Relaxed structures: Pnma ThS2(001) on R-3c Ga2O3(0001)

2 cells of ThS2(001) on 3 of Ga2O3(0001), with [110] along [10-10]; the film is strained by +2.9% and +0.8% in the plane and −1.4% along its normal. The learned potential PET-MAD placed the film on the substrate, for up to three pairs of terminations. DFT then relaxed up to 6 Å on each side of the interface, with the rest of the substrate held and the rest of the film rigid, and the same atoms of each slab alone.

The interface (48 Ga, 72 O, 48 S and 24 Th atoms), relaxed in r2SCAN+rVV10:
192
Lattice="0 8.6351 0 -7.4782 -4.3175 0 0 0 56" pbc="T T F"
Ga -2.493 -1.439 6.803
Ga -4.986 2.878 6.803
Ga 0 2.878 6.803
O -5.712 -1.377 6.937
O -3.431 0.06 6.938
O -5.817 1.317 6.939
O -0.831 1.317 6.939
O -3.219 2.94 6.937
O -5.924 4.377 6.938
O -0.939 4.377 6.938
O -3.324 5.635 6.939
O -0.726 7.258 6.937
Ga -4.987 -2.879 7.827
Ga -2.494 1.438 7.827
Ga -0.001 5.756 7.827
Ga -4.986 0 8.181
Ga -0.001 0 8.181
Ga -2.493 4.318 8.181
O -6.526 -2.884 9.178
O -4.22 -1.541 9.177
O -6.703 0.106 9.177
O -1.718 0.107 9.177
O -4.033 1.434 9.178
O -6.713 2.776 9.177
O -1.727 2.776 9.177
O -4.21 4.424 9.177
O -1.54 5.751 9.178
Ga -2.494 -1.439 10.034
Ga -4.986 2.879 10.034
Ga -0.001 2.879 10.034
Ga -4.986 -2.878 10.597
Ga -2.493 1.44 10.597
Ga 0 5.757 10.597
O -5.966 -1.439 11.428
O -3.249 -0.129 11.428
O -5.742 1.568 11.428
O -0.756 1.568 11.428
O -3.473 2.878 11.428
O -5.742 4.188 11.428
O -0.756 4.188 11.428
O -3.249 5.886 11.428
O -0.98 7.196 11.428
Ga -4.986 0 12.252
Ga 0 0 12.252
Ga -2.493 4.318 12.252
Ga -2.493 -1.439 12.84
Ga -4.986 2.878 12.84
Ga 0 2.878 12.84
O -6.722 -3.008 13.665
O -4.229 -1.31 13.665
O -6.498 0 13.665
O -1.513 0 13.665
O -4.229 1.31 13.665
O -6.722 3.008 13.665
O -1.736 3.008 13.665
O -4.005 4.318 13.665
O -1.736 5.628 13.665
Ga -4.986 -2.878 14.489
Ga -2.493 1.439 14.489
Ga 0 5.757 14.489
Ga -4.986 0 15.077
Ga 0 0 15.077
Ga -2.493 4.318 15.077
O -5.742 -1.568 15.901
O -3.249 0.129 15.901
O -5.966 1.439 15.901
O -0.98 1.439 15.901
O -3.249 2.749 15.901
O -5.742 4.447 15.901
O -0.756 4.447 15.901
O -3.473 5.757 15.901
O -0.756 7.067 15.901
Ga -2.493 -1.439 16.726
Ga -4.986 2.878 16.726
Ga 0 2.878 16.726
Ga -4.986 -2.878 17.314
Ga -2.493 1.439 17.314
Ga 0 5.757 17.314
O -6.703 -2.735 18.14
O -1.764 -0.153 18.083
O -4.226 1.599 18.095
O -6.503 2.889 18.13
O -1.496 2.881 18.13
O -4.033 -1.461 18.156
O -6.713 -0.138 18.162
O -4.228 4.208 18.152
O -1.768 5.84 18.157
Ga -4.956 0.048 18.861
Ga -0.042 0.024 18.905
Ga -2.492 4.262 18.988
Ga -7.455 -1.47 19.623
Ga -4.981 2.928 19.558
Ga -2.558 7.107 19.556
O -0.789 7.269 20.248
O -3.484 -0.032 20.27
O -5.726 1.255 20.284
O -0.787 1.272 20.261
O -3.246 3.005 20.326
O -5.968 4.303 20.415
O -0.927 4.352 20.427
O -5.817 -1.388 20.645
O -3.288 5.657 20.602
Ga -7.428 1.487 21.005
Ga -2.49 1.438 21.268
Ga -4.831 -0.126 21.639
Ga -5.094 5.653 21.627
Ga -0.018 8.526 21.684
Ga -2.553 4.279 21.882
O -1.742 0.013 22.331
O -1.689 2.732 22.398
O -4.107 1.322 22.46
O -6.848 2.539 22.47
O -6.715 -3.109 22.73
O -4.279 4.246 22.697
O -4.309 -1.507 22.889
O -1.702 5.525 23.061
Ga -5.106 2.677 23.207
Ga -2.445 7.22 23.155
Ga -0.458 2.252 23.668
O -6.842 -0.628 24.183
S -2.056 -0.81 25.247
S -5.423 1.723 25.238
Th -0.767 5.223 25.308
Th -4.933 -1.227 25.445
S -2.075 2.608 25.372
S -6.274 4.928 25.717
S -3.237 5.457 26.88
S -7.032 -0.82 27.185
Th -0.929 1.013 27.418
Th -4.737 3.247 27.5
S -3.881 0.201 27.834
S -0.151 6.746 27.837
S -5.692 -3.048 29.264
S -2.07 3.454 29.253
Th -2.798 6.376 29.582
Th -6.523 -0.074 29.743
S -1.37 0.238 30.09
S -5.109 2.397 30.09
S -4.26 -0.46 31.265
S -0.521 6.016 31.265
Th -2.825 2.041 31.681
Th -6.564 4.199 31.681
S -7.379 -1.538 32.072
S -3.64 4.938 32.072
S -1.773 -0.457 33.535
S -5.512 1.702 33.535
Th -4.695 -1.197 33.924
Th -0.956 5.279 33.924
S -2.392 2.779 34.342
S -6.131 4.938 34.342
S -6.979 -0.841 35.516
S -3.24 5.636 35.516
Th -0.937 0.977 35.936
Th -4.676 3.135 35.936
S -3.859 0.236 36.325
S -0.12 6.712 36.325
S -5.728 -3.003 37.786
S -1.989 3.473 37.786
Th -6.542 -0.103 38.176
Th -2.803 6.373 38.176
S -1.37 0.238 38.594
S -5.109 2.397 38.594
S -4.26 -0.46 39.769
S -0.521 6.016 39.769
Th -2.825 2.041 40.186
Th -6.564 4.199 40.186
S -7.379 -1.538 40.577
S -3.64 4.938 40.577
S -1.773 -0.457 42.04
S -5.512 1.702 42.04
Th -4.695 -1.197 42.429
Th -0.956 5.279 42.429
S -2.392 2.779 42.846
S -6.131 4.938 42.846
S -6.979 -0.841 44.02
S -3.24 5.636 44.02
Th -0.968 0.929 44.349
Th -4.707 3.088 44.349
S -3.858 0.248 44.781
S -0.119 6.725 44.781
S -5.704 -2.952 46.214
S -1.965 3.524 46.214
Th -6.564 -0.127 46.859
Th -2.825 6.35 46.859
S -1.429 0.136 46.96
S -5.168 2.294 46.96
Th -2.8 2.089 48.361
Th -6.539 4.247 48.361
S -4.278 -0.484 48.481
S -0.539 5.993 48.481
S -0.167 2.324 49.207
S -3.906 4.483 49.207

The strained slab of Pnma ThS2(001) alone (48 S and 24 Th atoms), relaxed in r2SCAN+rVV10:
72
Lattice="0 8.6351 0 -7.4782 -4.3175 0 0 0 38.4" pbc="T T F"
S -2.012 -0.892 7.114
S -5.748 1.274 7.123
S -2.386 2.773 7.797
S -6.128 4.934 7.797
Th -4.663 -1.172 7.87
Th -0.928 5.304 7.87
S -7.025 -0.941 9.284
S -3.289 5.531 9.285
Th -0.953 0.942 9.425
Th -4.696 3.093 9.416
S -3.835 0.265 10.031
S -0.1 6.743 10.031
S -5.725 -3.001 11.47
S -1.981 3.472 11.469
Th -6.563 -0.145 11.9
Th -2.824 6.33 11.899
S -1.363 0.234 12.236
S -5.102 2.393 12.236
S -4.253 -0.463 13.41
S -0.514 6.013 13.41
Th -2.818 2.037 13.827
Th -6.557 4.196 13.827
S -7.372 -1.542 14.218
S -3.632 4.934 14.218
S -1.766 -0.461 15.681
S -5.505 1.698 15.681
Th -4.688 -1.201 16.07
Th -0.948 5.275 16.07
S -2.384 2.775 16.488
S -6.123 4.934 16.488
S -6.972 -0.844 17.661
S -3.233 5.632 17.661
Th -0.93 0.973 18.081
Th -4.669 3.132 18.081
S -3.852 0.232 18.471
S -0.113 6.709 18.471
S -5.721 -3.007 19.932
S -1.981 3.469 19.932
Th -6.535 -0.107 20.322
Th -2.796 6.369 20.322
S -1.363 0.234 20.74
S -5.102 2.393 20.74
S -4.253 -0.463 21.914
S -0.514 6.013 21.914
Th -2.818 2.037 22.331
Th -6.557 4.196 22.331
S -7.372 -1.542 22.722
S -3.632 4.934 22.722
S -1.766 -0.461 24.185
S -5.505 1.698 24.185
Th -4.688 -1.201 24.574
Th -0.948 5.275 24.574
S -2.384 2.775 24.992
S -6.123 4.934 24.992
S -6.972 -0.844 26.166
S -3.233 5.632 26.166
Th -0.96 0.926 26.495
Th -4.699 3.085 26.495
S -3.851 0.245 26.926
S -0.112 6.721 26.926
S -5.696 -2.956 28.359
S -1.957 3.52 28.359
Th -6.557 -0.13 29.004
Th -2.818 6.346 29.004
S -1.422 0.132 29.105
S -5.161 2.291 29.105
Th -2.793 2.085 30.506
Th -6.532 4.244 30.506
S -4.271 -0.487 30.626
S -0.531 5.989 30.626
S -0.159 2.321 31.353
S -3.898 4.48 31.353
